Relaxed surfaces of TePtBi (P213)

Miller indices refer to the conventional cell with roughly a = 6.8 Å. A slab's termination, or an adsorbate's site, needn't be the most stable one. Unless it was free, the lattice is the bulk crystal's, which may come from another functional.

A (100) slab with H added as an adsorbate (Bi8HPt8Te8), relaxed in RPBE with the first 18 atoms held:
25
Lattice="6.8218 0 0 0 6.8218 0 0 0 26.478" pbc="T T F"
Te 2.527 2.348 6.03
Bi 1.075 5.661 6.001
Pt 3.434 6.749 7.016
Pt 0.208 3.256 7.131
Te 6.047 0.724 7.594
Bi 4.339 4.179 7.644
Bi 2.502 1.053 9.419
Te 0.905 4.44 9.487
Pt 6.79 0.114 10.271
Pt 3.392 3.603 10.326
Bi 5.95 2.678 11.151
Te 4.262 6.125 11.159
Te 2.559 2.715 12.819
Bi 0.872 6.089 12.827
Pt 3.43 0.192 13.652
Pt 0.032 3.525 13.707
Te 5.916 1.029 14.491
Bi 4.32 4.464 14.559
Bi 2.521 0.931 16.305
Te 0.801 4.271 16.349
Pt 6.7 0.093 16.98
Pt 3.403 3.489 17.002
Te 4.255 5.924 17.939
Bi 5.814 2.528 18.061
H 0.432 6.633 18.445

A (100) slab with CO added as an adsorbate (Bi8COPt8Te8), relaxed in RPBE with the first 18 atoms held:
26
Lattice="6.8218 0 0 0 6.8218 0 0 0 26.478" pbc="T T F"
Te 2.527 2.348 6.03
Bi 1.075 5.661 6.001
Pt 3.434 6.749 7.016
Pt 0.208 3.256 7.131
Te 6.047 0.724 7.594
Bi 4.339 4.179 7.644
Bi 2.502 1.053 9.419
Te 0.905 4.44 9.487
Pt 6.79 0.114 10.271
Pt 3.392 3.603 10.326
Bi 5.95 2.678 11.151
Te 4.262 6.125 11.159
Te 2.559 2.715 12.819
Bi 0.872 6.089 12.827
Pt 3.43 0.192 13.652
Pt 0.032 3.525 13.707
Te 5.916 1.029 14.491
Bi 4.32 4.464 14.559
Bi 2.517 0.984 16.23
Te 0.716 4.302 16.321
Pt 3.261 3.562 16.974
Pt 6.639 0.171 17.061
Te 4.073 5.964 18.014
Bi 5.63 2.707 18.05
C 0.437 6.784 18.837
O 0.744 6.639 19.943
